Relaxed surfaces of TiGe2 (Fddd)

Miller indices refer to the conventional cell with roughly a = 8.7 Å, b = 5.1 Å, c = 8.9 Å. A slab's termination, or an adsorbate's site, needn't be the most stable one. Unless it was free, the lattice is the bulk crystal's, which may come from another functional.

A (311) slab (20 Ge and 10 Ti atoms), relaxed in r2SCAN+rVV10:
30
Lattice="5.0376 0 0 -1.2962 7.8076 0 0 0 24.8704" pbc="T T F"
Ge -0.051 5.201 7.275
Ge 3.716 2.745 7.359
Ti 2.567 0.094 7.559
Ge 0.044 0.601 7.618
Ge 2.47 5.617 7.948
Ti 1.232 3.042 8.069
Ge -0.077 6.82 9.642
Ge 2.569 1.633 9.773
Ti 3.745 4.206 9.769
Ge 0.023 1.999 10.328
Ge 1.219 4.651 10.328
Ti 2.471 7.19 10.307
Ti 1.271 0.582 12.109
Ge 2.494 3.204 12.148
Ge 3.755 5.792 12.127
Ge 3.791 0.97 12.723
Ge 1.234 6.19 12.743
Ti -0.024 3.593 12.761
Ge 1.224 2.176 14.542
Ge 3.769 7.332 14.543
Ti 2.518 4.793 14.564
Ge 3.716 2.542 15.098
Ti 1.244 7.776 15.101
Ge 0.028 5.163 15.229
Ti 0.016 1.133 16.801
Ge 2.518 6.365 16.923
Ge 1.203 3.574 17.253
Ti 3.718 4.081 17.311
Ge 2.569 1.43 17.511
Ge 0.002 6.782 17.596

A (111) slab (16 Ge and 8 Ti atoms), relaxed in r2SCAN+rVV10:
24
Lattice="4.9696 0 0 -1.2642 4.8764 0 0 0 29.8855" pbc="T T F"
Ge 2.553 3.479 7.598
Ge 1.098 1.395 8.183
Ti 0.001 3.778 8.683
Ti 3.711 0.981 9.539
Ge 2.463 3.242 10.051
Ge 1.252 0.373 10.833
Ge -0.008 2.62 11.207
Ge 2.484 4.604 12.227
Ti 2.484 1.979 12.505
Ti 0.026 3.931 13.485
Ge 0.058 1.343 13.82
Ge 2.529 3.298 14.768
Ge 2.528 0.691 15.117
Ge 0.029 2.647 16.066
Ti 0.061 0.058 16.401
Ti 2.573 2.01 17.381
Ge 1.308 4.262 17.658
Ge 0.095 1.369 18.678
Ge 3.804 3.616 19.052
Ge 2.594 0.747 19.834
Ti 1.346 3.008 20.346
Ti 0.086 0.211 21.202
Ge 3.958 2.594 21.702
Ge 2.504 0.51 22.288

A (100) slab (16 Ge and 8 Ti atoms), relaxed in r2SCAN+rVV10:
24
Lattice="5.013 0 0 -2.5065 4.3698 0 0 0 31.1338" pbc="T T F"
Ge 0.627 3.277 7.462
Ti 1.88 1.092 8.201
Ge -1.88 3.277 8.628
Ge -0.627 1.092 9.312
Ti 0.627 3.277 10.261
Ge 1.88 1.092 10.934
Ge -1.88 3.277 11.601
Ti -0.627 1.092 12.293
Ge 0.627 3.277 13.062
Ge 1.88 1.092 13.787
Ti -1.88 3.277 14.509
Ge -0.627 1.092 15.195
Ge 0.627 3.277 15.939
Ti 1.88 1.092 16.625
Ge -1.88 3.277 17.347
Ge -0.627 1.092 18.072
Ti 0.627 3.277 18.841
Ge 1.88 1.092 19.533
Ge -1.88 3.277 20.199
Ti -0.627 1.092 20.873
Ge 0.627 3.277 21.822
Ge 1.88 1.092 22.506
Ti -1.88 3.277 22.933
Ge -0.627 1.092 23.671

A (001) slab (16 Ge and 8 Ti atoms), relaxed in r2SCAN+rVV10:
24
Lattice="4.9696 0 0 -2.4412 4.3287 0 0 0 29.9943" pbc="T T F"
Ge 3.702 1.356 7.22
Ge 1.311 2.973 7.22
Ti 1.242 0 7.397
Ge 1.262 1.492 9.482
Ge -1.219 2.837 9.482
Ti 3.727 0 9.565
Ge 0.016 0.724 11.719
Ti 2.507 2.164 11.722
Ge 0.028 3.604 11.719
Ge 2.488 0.723 13.902
Ti 0.022 2.164 13.907
Ge 2.525 3.606 13.902
Ti 1.242 0 16.087
Ge 3.746 1.442 16.093
Ge 1.267 2.887 16.093
Ti 3.727 0 18.272
Ge 1.248 1.44 18.275
Ge -1.205 2.889 18.275
Ti 2.507 2.164 20.429
Ge 0.002 0.672 20.513
Ge 0.042 3.656 20.513
Ti 0.022 2.164 22.597
Ge 2.532 0.808 22.774
Ge 2.482 3.52 22.774
